Relaxed structures from a DFT study of WF6 adsorbed on Ru(0001), with a full layer of H in fcc hollows

They can include metastable forms and reference structures, such as a clean host or a free molecule. Learned potentials proposed many of the starting structures, and made any amorphous part.

A slab (F6H16Ru64W), relaxed in r2SCAN+rVV10 with the first 32 atoms held:
87
Lattice="10.788 0 0 -5.394 9.3427 0 0 0 28" pbc="T T F"
Ru 0 1.557 5
Ru 2.697 1.557 5
Ru 5.394 1.557 5
Ru 8.091 1.557 5
Ru -1.349 3.893 5
Ru 1.349 3.893 5
Ru 4.045 3.893 5
Ru 6.743 3.893 5
Ru -2.697 6.229 5
Ru 0 6.229 5
Ru 2.697 6.229 5
Ru 5.394 6.229 5
Ru -4.045 8.564 5
Ru -1.349 8.564 5
Ru 1.349 8.564 5
Ru 4.045 8.564 5
Ru 1.349 0.779 7.126
Ru 4.045 0.779 7.126
Ru 6.743 0.779 7.126
Ru 9.44 0.779 7.126
Ru 0 3.114 7.126
Ru 2.697 3.114 7.126
Ru 5.394 3.114 7.126
Ru 8.091 3.114 7.126
Ru -1.349 5.45 7.126
Ru 1.349 5.45 7.126
Ru 4.045 5.45 7.126
Ru 6.743 5.45 7.126
Ru -2.697 7.786 7.126
Ru 0 7.786 7.126
Ru 2.697 7.786 7.126
Ru 5.394 7.786 7.126
Ru 0.005 1.555 9.231
Ru 2.702 1.555 9.234
Ru 5.399 1.554 9.231
Ru 8.096 1.555 9.232
Ru -1.344 3.89 9.232
Ru 1.354 3.89 9.232
Ru 4.051 3.89 9.232
Ru 6.748 3.89 9.232
Ru -2.692 6.226 9.231
Ru 0.005 6.225 9.232
Ru 2.702 6.226 9.232
Ru 5.399 6.225 9.232
Ru -4.04 8.561 9.234
Ru -1.343 8.561 9.234
Ru 1.354 8.562 9.232
Ru 4.051 8.562 9.232
Ru 1.354 0.775 11.335
Ru 4.055 0.775 11.335
Ru 6.749 0.775 11.337
Ru 9.448 0.775 11.337
Ru 0.008 3.109 11.337
Ru 2.705 3.11 11.339
Ru 5.402 3.109 11.337
Ru 8.099 3.11 11.338
Ru -1.341 5.446 11.337
Ru 1.356 5.446 11.337
Ru 4.053 5.446 11.337
Ru 6.751 5.446 11.337
Ru -2.689 7.779 11.335
Ru 0.008 7.781 11.338
Ru 2.705 7.781 11.337
Ru 5.402 7.781 11.339
H -1.336 2.329 12.375
H 1.36 2.34 12.371
H 4.054 2.34 12.371
H 6.75 2.329 12.374
H -2.687 4.668 12.374
H 0.009 4.665 12.372
H 2.707 4.665 12.373
H 5.405 4.665 12.372
H -1.328 6.998 12.37
H 1.358 7.002 12.373
H 4.056 7.002 12.373
H 6.743 6.998 12.37
H -2.687 9.337 12.35
H 0.018 9.33 12.37
H 2.707 9.338 12.372
H 5.396 9.33 12.371
F 1.42 0.719 14.741
F 4.023 0.727 14.735
F -2.666 7.81 14.731
W -2.668 9.31 15.811
F 2.724 1.471 16.872
F -3.969 8.548 16.867
F -1.357 8.557 16.86

A slab (F6H16Ru64W), relaxed in r2SCAN+rVV10 with the first 32 atoms held:
87
Lattice="10.788 0 0 -5.394 9.3427 0 0 0 28" pbc="T T F"
Ru 0 1.557 5
Ru 2.697 1.557 5
Ru 5.394 1.557 5
Ru 8.091 1.557 5
Ru -1.349 3.893 5
Ru 1.349 3.893 5
Ru 4.045 3.893 5
Ru 6.743 3.893 5
Ru -2.697 6.229 5
Ru 0 6.229 5
Ru 2.697 6.229 5
Ru 5.394 6.229 5
Ru -4.045 8.564 5
Ru -1.349 8.564 5
Ru 1.349 8.564 5
Ru 4.045 8.564 5
Ru 1.349 0.779 7.126
Ru 4.045 0.779 7.126
Ru 6.743 0.779 7.126
Ru 9.44 0.779 7.126
Ru 0 3.114 7.126
Ru 2.697 3.114 7.126
Ru 5.394 3.114 7.126
Ru 8.091 3.114 7.126
Ru -1.349 5.45 7.126
Ru 1.349 5.45 7.126
Ru 4.045 5.45 7.126
Ru 6.743 5.45 7.126
Ru -2.697 7.786 7.126
Ru 0 7.786 7.126
Ru 2.697 7.786 7.126
Ru 5.394 7.786 7.126
Ru 0.005 1.555 9.234
Ru 2.702 1.554 9.232
Ru 5.399 1.555 9.232
Ru 8.096 1.555 9.231
Ru -1.344 3.89 9.232
Ru 1.354 3.89 9.232
Ru 4.051 3.89 9.232
Ru 6.747 3.89 9.232
Ru -2.692 6.226 9.232
Ru 0.005 6.226 9.232
Ru 2.702 6.226 9.232
Ru 5.399 6.225 9.231
Ru -4.04 8.561 9.234
Ru -1.343 8.562 9.232
Ru 1.353 8.562 9.232
Ru 4.05 8.561 9.234
Ru 1.357 0.775 11.336
Ru 4.052 0.775 11.338
Ru 6.75 0.775 11.337
Ru 9.445 0.775 11.335
Ru 0.007 3.11 11.339
Ru 2.704 3.109 11.338
Ru 5.402 3.11 11.338
Ru 8.098 3.109 11.337
Ru -1.341 5.446 11.337
Ru 1.356 5.446 11.337
Ru 4.053 5.446 11.337
Ru 6.749 5.446 11.337
Ru -2.69 7.782 11.339
Ru 0.007 7.781 11.337
Ru 2.704 7.781 11.338
Ru 5.402 7.779 11.335
H -1.337 2.34 12.371
H 1.357 2.339 12.371
H 4.053 2.329 12.374
H 6.754 2.329 12.375
H -2.688 4.665 12.372
H 0.01 4.665 12.373
H 2.708 4.665 12.372
H 5.404 4.668 12.374
H -4.027 6.999 12.372
H -1.339 7.002 12.373
H 1.359 7.002 12.373
H 4.044 6.997 12.368
H -5.385 9.337 12.351
H -2.681 9.331 12.372
H 0.01 9.338 12.372
H 2.697 9.329 12.369
F 9.384 0.723 14.728
F 5.283 7.804 14.731
F 1.198 0.711 14.765
W 5.272 9.3 15.817
F 3.946 8.544 16.845
F -0.132 1.457 16.884
F -4.23 8.534 16.887

A slab (F6H16Ru64W), relaxed in rev-vdW-DF2 with the first 32 atoms held:
87
Lattice="10.8452 0 0 -5.4226 9.3922 0 0 0 28.1484" pbc="T T F"
Ru 0 1.565 5.027
Ru 2.711 1.565 5.027
Ru 5.423 1.565 5.027
Ru 8.134 1.565 5.027
Ru -1.356 3.914 5.027
Ru 1.356 3.914 5.027
Ru 4.066 3.914 5.027
Ru 6.779 3.914 5.027
Ru -2.711 6.262 5.027
Ru 0 6.262 5.027
Ru 2.711 6.262 5.027
Ru 5.423 6.262 5.027
Ru -4.066 8.609 5.027
Ru -1.356 8.609 5.027
Ru 1.356 8.609 5.027
Ru 4.066 8.609 5.027
Ru 1.356 0.783 7.164
Ru 4.066 0.783 7.164
Ru 6.779 0.783 7.164
Ru 9.49 0.783 7.164
Ru 0 3.131 7.164
Ru 2.711 3.131 7.164
Ru 5.423 3.131 7.164
Ru 8.134 3.131 7.164
Ru -1.356 5.479 7.164
Ru 1.356 5.479 7.164
Ru 4.066 5.479 7.164
Ru 6.779 5.479 7.164
Ru -2.711 7.827 7.164
Ru 0 7.827 7.164
Ru 2.711 7.827 7.164
Ru 5.423 7.827 7.164
Ru 0.005 1.563 9.281
Ru 2.717 1.563 9.281
Ru 5.428 1.563 9.28
Ru 8.139 1.563 9.281
Ru -1.351 3.91 9.28
Ru 1.361 3.911 9.281
Ru 4.072 3.91 9.28
Ru 6.783 3.91 9.28
Ru -2.706 6.258 9.281
Ru 0.005 6.259 9.281
Ru 2.716 6.259 9.281
Ru 5.428 6.258 9.281
Ru -4.062 8.607 9.281
Ru -1.35 8.607 9.281
Ru 1.361 8.607 9.28
Ru 4.072 8.607 9.281
Ru 1.362 0.779 11.394
Ru 4.074 0.779 11.396
Ru 6.785 0.778 11.396
Ru 9.496 0.779 11.396
Ru 0.007 3.127 11.396
Ru 2.718 3.127 11.396
Ru 5.429 3.127 11.396
Ru 8.141 3.127 11.396
Ru -1.349 5.475 11.396
Ru 1.362 5.475 11.396
Ru 4.074 5.475 11.396
Ru 6.785 5.475 11.396
Ru -2.704 7.823 11.394
Ru 0.007 7.823 11.396
Ru 2.718 7.823 11.396
Ru 5.429 7.823 11.394
H -1.345 2.342 12.442
H 4.074 2.341 12.442
H 6.787 2.343 12.44
H 1.365 2.35 12.438
H -2.703 4.693 12.441
H 0.009 4.691 12.44
H 2.721 4.691 12.44
H 5.432 4.693 12.441
H -4.058 7.033 12.434
H -1.341 7.035 12.438
H 1.365 7.039 12.44
H 4.07 7.035 12.438
H -5.419 9.39 12.434
H -2.696 9.39 12.434
H 0.007 9.386 12.441
H 2.722 9.387 12.442
F 1.436 0.707 14.897
F -2.757 7.783 14.916
F 5.467 7.876 14.907
W -4.044 8.593 15.993
F 0.085 0.015 17.045
F 6.743 7.081 17.066
F -2.704 9.313 17.056

A slab (F6H16Ru64W), relaxed in vdW-DF2 with the first 32 atoms held:
87
Lattice="11.1785 0 0 -5.5893 9.6809 0 0 0 29.0136" pbc="T T F"
Ru 0 1.613 5.181
Ru 2.795 1.613 5.181
Ru 5.589 1.613 5.181
Ru 8.384 1.613 5.181
Ru -1.398 4.034 5.181
Ru 1.398 4.034 5.181
Ru 4.191 4.034 5.181
Ru 6.987 4.034 5.181
Ru -2.795 6.455 5.181
Ru 0 6.455 5.181
Ru 2.795 6.455 5.181
Ru 5.589 6.455 5.181
Ru -4.191 8.874 5.181
Ru -1.398 8.874 5.181
Ru 1.398 8.874 5.181
Ru 4.191 8.874 5.181
Ru 1.398 0.807 7.384
Ru 4.191 0.807 7.384
Ru 6.987 0.807 7.384
Ru 9.782 0.807 7.384
Ru 0 3.227 7.384
Ru 2.795 3.227 7.384
Ru 5.589 3.227 7.384
Ru 8.384 3.227 7.384
Ru -1.398 5.647 7.384
Ru 1.398 5.647 7.384
Ru 4.191 5.647 7.384
Ru 6.987 5.647 7.384
Ru -2.795 8.068 7.384
Ru 0 8.068 7.384
Ru 2.795 8.068 7.384
Ru 5.589 8.068 7.384
Ru 0.005 1.611 9.566
Ru 2.8 1.611 9.566
Ru 5.595 1.611 9.565
Ru 8.389 1.611 9.566
Ru -1.392 4.03 9.565
Ru 1.403 4.031 9.566
Ru 4.198 4.03 9.564
Ru 6.992 4.03 9.565
Ru -2.789 6.451 9.566
Ru 0.006 6.451 9.566
Ru 2.8 6.451 9.566
Ru 5.595 6.451 9.566
Ru -4.186 8.871 9.567
Ru -1.391 8.871 9.566
Ru 1.403 8.872 9.565
Ru 4.197 8.871 9.566
Ru 1.403 0.804 11.744
Ru 4.198 0.803 11.747
Ru 6.993 0.803 11.747
Ru 9.788 0.803 11.748
Ru 0.006 3.223 11.747
Ru 2.801 3.223 11.747
Ru 5.595 3.224 11.747
Ru 8.391 3.224 11.747
Ru -1.391 5.644 11.747
Ru 1.403 5.644 11.747
Ru 4.198 5.644 11.747
Ru 6.993 5.644 11.747
Ru -2.787 8.063 11.743
Ru 0.006 8.064 11.747
Ru 2.801 8.064 11.747
Ru 5.595 8.063 11.744
H 2.808 0.001 12.757
H 11.177 0 12.758
H -1.39 2.416 12.77
H 1.403 2.427 12.765
H 4.196 2.415 12.769
H 6.992 2.417 12.766
H -2.79 4.84 12.769
H 0.005 4.837 12.768
H 2.8 4.837 12.768
H 5.596 4.84 12.769
H -4.186 7.249 12.757
H -1.382 7.252 12.764
H 1.403 7.258 12.767
H 4.189 7.252 12.764
H 0.003 9.677 12.769
H 2.802 9.677 12.769
F 1.419 0.722 15.235
F -2.821 8.105 15.229
F 5.693 8.086 15.238
W -4.156 8.864 16.345
F -4.14 7.316 17.419
F -5.498 9.628 17.425
F -2.817 9.647 17.416
